Relaxed surfaces of SnTa2O6 (P-31m)

Miller indices refer to the conventional cell with roughly a = 5.4 Å, c = 5.0 Å. A slab's termination, or an adsorbate's site, needn't be the most stable one. Unless it was free, the lattice is the bulk crystal's, which may come from another functional.

A (0001) slab (36 O, 6 Sn and 12 Ta atoms), relaxed in r2SCAN with the first 20 atoms held:
54
Lattice="5.3156 0 0 0 9.2068 0 0 0 30.4257" pbc="T T F"
Sn 0 0 12.625
Sn 2.658 4.603 12.625
O 2.016 0 14.121
O 4.307 1.746 14.121
O 1.65 2.857 14.121
O 4.674 4.603 14.121
O 1.65 6.35 14.121
O 4.307 7.461 14.121
Ta 2.658 1.534 15.213
Ta 0 3.069 15.213
Ta 0 6.138 15.213
Ta 2.658 7.672 15.213
O 3.299 0 16.305
O 1.008 1.746 16.305
O 3.666 2.857 16.305
O 0.641 4.603 16.305
O 3.666 6.35 16.305
O 1.008 7.461 16.305
Sn 0 0 17.8
Sn 2.658 4.603 17.8
Sn 0.035 0 7.891
O 1.593 2.672 8.917
O 4.745 4.603 8.907
O 1.593 6.534 8.917
O 1.852 0 9.063
O 4.381 1.522 9.078
O 4.381 7.685 9.078
Ta 0.031 3.101 9.951
Ta 0.031 6.106 9.951
Ta 2.605 1.566 10.157
Ta 2.605 7.641 10.157
O 3.662 2.931 11.053
O 0.721 4.603 11.061
O 3.662 6.275 11.053
O 3.179 0 11.224
O 1.027 1.853 11.245
O 1.027 7.354 11.245
O 1.631 2.751 19.18
O 4.794 4.603 19.201
O 1.631 6.456 19.18
O 1.936 0 19.365
O 4.312 1.672 19.372
O 4.312 7.535 19.372
Ta 0.052 3.037 20.269
Ta 0.052 6.17 20.269
Ta 2.627 1.502 20.475
Ta 2.627 7.705 20.475
O 3.592 3.082 21.348
O 3.592 6.125 21.348
O 0.805 4.603 21.362
O 3.229 0 21.518
O 1.065 1.931 21.509
O 1.065 7.276 21.509
Sn 2.622 4.603 22.535

A (0001) slab (18 O, 3 Sn and 6 Ta atoms), relaxed in r2SCAN with the first 9 atoms held:
27
Lattice="5.3156 0 0 -2.6578 4.6034 0 0 0 28.9299" pbc="T T F"
O 2.016 0 12.625
O -1.008 1.746 12.625
O 1.65 2.857 12.625
Ta 2.658 1.534 13.717
Ta 0 3.069 13.717
O 3.299 0 14.809
O 1.008 1.746 14.809
O -1.65 2.857 14.809
Sn 0 0 16.305
O 2.045 0 7.737
O -1.023 1.771 7.737
O 1.635 2.832 7.737
Ta 2.658 1.534 8.685
Ta 0 3.069 8.685
O 3.44 0 9.872
O 0.938 1.625 9.872
O -1.72 2.979 9.872
Sn 0 0 10.943
O 2.023 0 18.109
O -1.012 1.752 18.109
O 1.646 2.851 18.109
Ta 2.658 1.534 19.131
Ta 0 3.069 19.131
O 3.472 0 20.281
O 0.922 1.597 20.281
O -1.736 3.007 20.281
Sn 0 0 21.41
